Relaxed crystal structures

Co3Pt4Cu (P4/mmm), relaxed in r2SCAN:
{"group": "P4/mmm", "cell": {"a": 2.696, "c": 14.715}, "sites": [["Co", "1a", 0, 0, 0], ["Co", "2g", 0, 0, 0.2521], ["Pt", "2h", 0.5, 0.5, 0.1252], ["Pt", "2h", 0.5, 0.5, 0.3737], ["Cu", "1b", 0, 0, 0.5]]}

Fe2RhPt (I4/mmm), relaxed in r2SCAN:
{"group": "I4/mmm", "cell": {"a": 4.386, "c": 5.681}, "sites": [["Fe", "4d", 0, 0.5, 0.25], ["Rh", "2a", 0, 0, 0], ["Pt", "2b", 0, 0, 0.5]]}

Mn2CoPt (Fm-3m), relaxed in r2SCAN:
{"group": "Fm-3m", "cell": {"a": 5.993}, "sites": [["Mn", "8c", 0.25, 0.25, 0.25], ["Co", "4a", 0, 0, 0], ["Pt", "4b", 0.5, 0.5, 0.5]]}

FeNiPdPt (Pmmm), relaxed in r2SCAN:
{"group": "Pmmm", "cell": {"a": 3.859, "b": 3.827, "c": 3.628}, "sites": [["Fe", "1a", 0, 0, 0], ["Ni", "1f", 0.5, 0.5, 0], ["Pt", "1g", 0, 0.5, 0.5], ["Pd", "1d", 0.5, 0, 0.5]]}

Mn8Co3Pt5 (Pm-3m), relaxed in r2SCAN:
{"group": "Pm-3m", "cell": {"a": 6.056}, "sites": [["Pt", "1a", 0, 0, 0], ["Pt", "1b", 0.5, 0.5, 0.5], ["Pt", "3d", 0.5, 0, 0], ["Co", "3c", 0, 0.5, 0.5], ["Mn", "8g", 0.2547, 0.2547, 0.2547]]}

MnFeCoPt (F-43m), relaxed in r2SCAN:
{"group": "F-43m", "cell": {"a": 5.988}, "sites": [["Mn", "4c", 0.25, 0.25, 0.25], ["Fe", "4d", 0.75, 0.75, 0.75], ["Co", "4a", 0, 0, 0], ["Pt", "4b", 0.5, 0.5, 0.5]]}

Mn4CoNiPt2 (P4/mmm), relaxed in r2SCAN:
{"group": "P4/mmm", "cell": {"a": 4.267, "c": 6.039}, "sites": [["Co", "1a", 0, 0, 0], ["Pt", "1c", 0.5, 0.5, 0], ["Pt", "1b", 0, 0, 0.5], ["Ni", "1d", 0.5, 0.5, 0.5], ["Mn", "4i", 0, 0.5, 0.2462]]}
